Relaxed surfaces of FeAuPd2 (P4/mmm)

Miller indices refer to the conventional cell with roughly a = 4.0 Å, c = 3.9 Å. A slab's termination, or an adsorbate's site, needn't be the most stable one. Unless it was free, the lattice is the bulk crystal's, which may come from another functional.

A (111) slab (8 Au, 8 Fe and 16 Pd atoms), relaxed in RPBE:
32
Lattice="5.5934 0 0 -0.2534 9.8302 0 0 0 21.1758" pbc="T T F"
Au 4.134 2.447 7.03
Au 1.211 7.362 7.03
Pd 1.311 2.505 7.164
Pd 5.448 4.887 7.163
Pd 3.981 7.42 7.164
Pd 2.524 9.802 7.163
Fe 2.635 4.886 7.314
Fe 5.305 9.801 7.314
Fe 0.008 3.334 9.348
Fe 2.678 8.249 9.348
Pd 4.263 0.878 9.432
Pd 2.847 3.323 9.435
Pd 1.34 5.793 9.432
Pd -0.077 8.238 9.435
Au 1.473 0.895 9.47
Au 4.143 5.81 9.47
Pd 0.077 1.743 11.74
Au 1.45 4.171 11.706
Pd 4.254 4.188 11.744
Pd 2.747 6.659 11.74
Pd 1.33 9.103 11.744
Au 4.12 9.086 11.706
Fe 2.916 1.732 11.828
Fe -0.008 6.647 11.828
Fe 0.288 0.18 13.862
Fe 2.958 5.095 13.862
Pd 3.069 0.179 14.013
Pd 1.613 2.561 14.012
Pd 0.146 5.095 14.013
Pd 4.283 7.476 14.012
Au 4.383 2.619 14.146
Au 1.459 7.534 14.146

A (111) slab with O added as an adsorbate (16 Au, 16 Fe, 1 O and 32 Pd atoms, net moment 0.2 μB), relaxed in RPBE with the first 32 atoms held:
65
Lattice="-11.1868 0 0 -5.34 -9.8302 0 0 0 21.1758" pbc="T T F"
Au -12.393 -7.383 5.78
Au -6.799 -7.383 5.78
Au -9.723 -2.468 5.78
Au -4.129 -2.468 5.78
Pd -9.623 -7.325 5.914
Pd -4.029 -7.325 5.914
Pd -11.079 -4.944 5.913
Pd -5.486 -4.944 5.913
Pd -6.953 -2.41 5.914
Pd -1.359 -2.41 5.914
Pd -8.409 -0.029 5.913
Pd -2.816 -0.029 5.913
Fe -8.298 -4.944 6.064
Fe -2.705 -4.944 6.064
Fe -5.628 -0.029 6.064
Fe -0.035 -0.029 6.064
Fe -10.926 -6.496 8.098
Fe -5.332 -6.496 8.098
Fe -8.256 -1.581 8.098
Fe -2.662 -1.581 8.098
Pd -12.264 -8.952 8.182
Pd -6.67 -8.952 8.182
Au -15.053 -8.935 8.22
Au -9.46 -8.935 8.22
Pd -13.68 -6.508 8.185
Pd -8.087 -6.508 8.185
Au -12.383 -4.02 8.22
Pd -9.594 -4.037 8.182
Au -6.79 -4.02 8.22
Pd -4 -4.037 8.182
Pd -11.01 -1.592 8.185
Pd -5.417 -1.592 8.185
Pd -10.841 -8.081 10.47
Pd -5.262 -8.097 10.495
Pd -6.68 -5.653 10.491
Au -3.885 -5.666 10.466
Pd -12.277 -5.642 10.498
Au -9.491 -5.642 10.467
Pd -8.171 -3.173 10.479
Pd -2.591 -3.19 10.498
Au -1.209 -0.765 10.461
Pd -9.593 -0.726 10.481
Au -6.803 -0.742 10.463
Pd -3.997 -0.732 10.475
Fe -13.613 -8.102 10.577
Fe -8.017 -8.102 10.567
Fe -10.929 -3.181 10.553
Fe -5.345 -3.195 10.579
Fe -16.257 -9.677 12.609
Fe -10.635 -9.646 12.603
Fe -7.995 -4.749 12.609
Pd -7.872 -9.639 12.747
Pd -9.303 -7.276 12.749
Fe -13.644 -4.775 12.73
Pd -13.474 -9.66 12.767
Pd -14.913 -7.275 12.766
Pd -10.724 -4.757 12.804
Pd -5.21 -4.741 12.766
Pd -6.667 -2.369 12.768
Pd -12.237 -2.263 12.797
Au -12.114 -7.276 12.864
Au -6.539 -7.216 12.899
Au -9.45 -2.281 12.862
Au -3.924 -2.254 12.869
O -12.479 -4.111 13.908

A (111) slab with O added as an adsorbate (16 Au, 16 Fe, 1 O and 32 Pd atoms), relaxed in RPBE with the first 32 atoms held:
65
Lattice="-11.1868 0 0 -5.34 -9.8302 0 0 0 21.1758" pbc="T T F"
Au -12.393 -7.383 5.78
Au -6.799 -7.383 5.78
Au -9.723 -2.468 5.78
Au -4.129 -2.468 5.78
Pd -9.623 -7.325 5.914
Pd -4.029 -7.325 5.914
Pd -11.079 -4.944 5.913
Pd -5.486 -4.944 5.913
Pd -6.953 -2.41 5.914
Pd -1.359 -2.41 5.914
Pd -8.409 -0.029 5.913
Pd -2.816 -0.029 5.913
Fe -8.298 -4.944 6.064
Fe -2.705 -4.944 6.064
Fe -5.628 -0.029 6.064
Fe -0.035 -0.029 6.064
Fe -10.926 -6.496 8.098
Fe -5.332 -6.496 8.098
Fe -8.256 -1.581 8.098
Fe -2.662 -1.581 8.098
Pd -12.264 -8.952 8.182
Pd -6.67 -8.952 8.182
Au -15.053 -8.935 8.22
Au -9.46 -8.935 8.22
Pd -13.68 -6.508 8.185
Pd -8.087 -6.508 8.185
Au -12.383 -4.02 8.22
Pd -9.594 -4.037 8.182
Au -6.79 -4.02 8.22
Pd -4 -4.037 8.182
Pd -11.01 -1.592 8.185
Pd -5.417 -1.592 8.185
Au -3.881 -5.656 10.447
Pd -10.838 -8.098 10.506
Pd -5.258 -8.086 10.488
Au -9.47 -5.659 10.461
Pd -6.671 -5.654 10.486
Pd -12.256 -5.647 10.474
Pd -8.16 -3.171 10.493
Pd -2.578 -3.171 10.472
Pd -9.594 -0.722 10.492
Au -6.814 -0.739 10.466
Pd -4.014 -0.736 10.509
Au -1.216 -0.741 10.457
Fe -13.622 -8.112 10.582
Fe -8.027 -8.109 10.585
Fe -10.935 -3.188 10.567
Fe -5.365 -3.182 10.589
Fe -16.193 -9.639 12.609
Fe -13.555 -4.74 12.599
Fe -7.935 -4.706 12.613
Fe -10.56 -9.618 12.731
Pd -13.528 -9.656 12.842
Pd -7.847 -9.654 12.767
Pd -9.306 -7.255 12.772
Pd -14.922 -7.244 12.755
Pd -5.192 -4.756 12.75
Pd -10.779 -4.739 12.758
Pd -12.23 -2.35 12.755
Pd -6.669 -2.389 12.839
Au -12.164 -7.16 12.864
Au -6.546 -7.216 12.902
Au -3.829 -2.357 12.866
Au -9.49 -2.318 12.879
O -6.364 -0.48 13.895

A (111) slab with CO added as an adsorbate (16 Au, 1 C, 16 Fe, 1 O and 32 Pd atoms, net moment 1.6 μB), relaxed in RPBE with the first 32 atoms held:
66
Lattice="-11.1868 0 0 -5.34 -9.8302 0 0 0 21.1758" pbc="T T F"
Au -12.393 -7.383 5.78
Au -6.799 -7.383 5.78
Au -9.723 -2.468 5.78
Au -4.129 -2.468 5.78
Pd -9.623 -7.325 5.914
Pd -4.029 -7.325 5.914
Pd -11.079 -4.944 5.913
Pd -5.486 -4.944 5.913
Pd -6.953 -2.41 5.914
Pd -1.359 -2.41 5.914
Pd -8.409 -0.029 5.913
Pd -2.816 -0.029 5.913
Fe -8.298 -4.944 6.064
Fe -2.705 -4.944 6.064
Fe -5.628 -0.029 6.064
Fe -0.035 -0.029 6.064
Fe -10.926 -6.496 8.098
Fe -5.332 -6.496 8.098
Fe -8.256 -1.581 8.098
Fe -2.662 -1.581 8.098
Pd -12.264 -8.952 8.182
Pd -6.67 -8.952 8.182
Au -15.053 -8.935 8.22
Au -9.46 -8.935 8.22
Pd -13.68 -6.508 8.185
Pd -8.087 -6.508 8.185
Au -12.383 -4.02 8.22
Pd -9.594 -4.037 8.182
Au -6.79 -4.02 8.22
Pd -4 -4.037 8.182
Pd -11.01 -1.592 8.185
Pd -5.417 -1.592 8.185
Pd -10.856 -8.082 10.483
Pd -5.254 -8.082 10.49
Au -9.484 -5.659 10.455
Au -3.879 -5.653 10.474
Pd -12.275 -5.643 10.497
Pd -6.675 -5.647 10.489
Pd -8.184 -3.173 10.487
Pd -2.582 -3.174 10.49
Pd -9.603 -0.733 10.49
Au -6.812 -0.743 10.453
Pd -4.005 -0.736 10.486
Au -1.217 -0.744 10.455
Fe -13.62 -8.096 10.579
Fe -8.02 -8.1 10.579
Fe -10.95 -3.19 10.584
Fe -5.354 -3.189 10.578
Fe -16.237 -9.652 12.611
Fe -10.643 -9.649 12.605
Fe -7.976 -4.734 12.615
Fe -13.592 -4.735 12.7
Pd -13.466 -9.66 12.757
Pd -7.872 -9.65 12.76
Pd -14.937 -7.295 12.769
Pd -9.323 -7.269 12.761
Pd -10.772 -4.74 12.754
Pd -5.244 -4.732 12.758
Pd -12.239 -2.329 12.756
Pd -6.664 -2.337 12.76
Au -12.134 -7.236 12.872
Au -6.561 -7.217 12.892
Au -9.474 -2.297 12.893
Au -3.897 -2.278 12.87
C -13.742 -4.879 14.475
O -13.813 -4.941 15.638

A (111) slab (16 Au, 16 Fe and 32 Pd atoms), relaxed in RPBE with the first 32 atoms held:
64
Lattice="-11.1868 0 0 -5.34 -9.8302 0 0 0 21.1758" pbc="T T F"
Au -12.393 -7.383 5.78
Au -6.799 -7.383 5.78
Au -9.723 -2.468 5.78
Au -4.129 -2.468 5.78
Pd -9.623 -7.325 5.914
Pd -4.029 -7.325 5.914
Pd -11.079 -4.944 5.913
Pd -5.486 -4.944 5.913
Pd -6.953 -2.41 5.914
Pd -1.359 -2.41 5.914
Pd -8.409 -0.029 5.913
Pd -2.816 -0.029 5.913
Fe -8.298 -4.944 6.064
Fe -2.705 -4.944 6.064
Fe -5.628 -0.029 6.064
Fe -0.035 -0.029 6.064
Fe -10.926 -6.496 8.098
Fe -5.332 -6.496 8.098
Fe -8.256 -1.581 8.098
Fe -2.662 -1.581 8.098
Pd -12.264 -8.952 8.182
Pd -6.67 -8.952 8.182
Au -15.053 -8.935 8.22
Au -9.46 -8.935 8.22
Pd -13.68 -6.508 8.185
Pd -8.087 -6.508 8.185
Au -12.383 -4.02 8.22
Pd -9.594 -4.037 8.182
Au -6.79 -4.02 8.22
Pd -4 -4.037 8.182
Pd -11.01 -1.592 8.185
Pd -5.417 -1.592 8.185
Pd -10.854 -8.094 10.49
Pd -5.258 -8.091 10.488
Pd -12.27 -5.652 10.488
Au -9.481 -5.664 10.455
Pd -6.677 -5.651 10.486
Au -3.885 -5.662 10.458
Pd -8.183 -3.178 10.489
Pd -2.586 -3.177 10.488
Pd -9.602 -0.736 10.488
Au -6.812 -0.749 10.454
Pd -4.009 -0.738 10.489
Au -1.218 -0.748 10.456
Fe -13.615 -8.103 10.577
Fe -8.021 -8.105 10.578
Fe -10.947 -3.192 10.582
Fe -5.35 -3.191 10.578
Fe -16.233 -9.653 12.607
Fe -10.643 -9.656 12.609
Fe -13.57 -4.741 12.618
Fe -7.971 -4.739 12.608
Pd -13.463 -9.658 12.758
Pd -7.873 -9.656 12.756
Pd -14.92 -7.276 12.76
Pd -9.326 -7.272 12.76
Pd -10.792 -4.74 12.758
Pd -5.209 -4.739 12.757
Pd -12.245 -2.353 12.763
Pd -6.654 -2.35 12.762
Au -12.147 -7.218 12.888
Au -6.555 -7.218 12.887
Au -9.474 -2.301 12.889
Au -3.882 -2.304 12.889
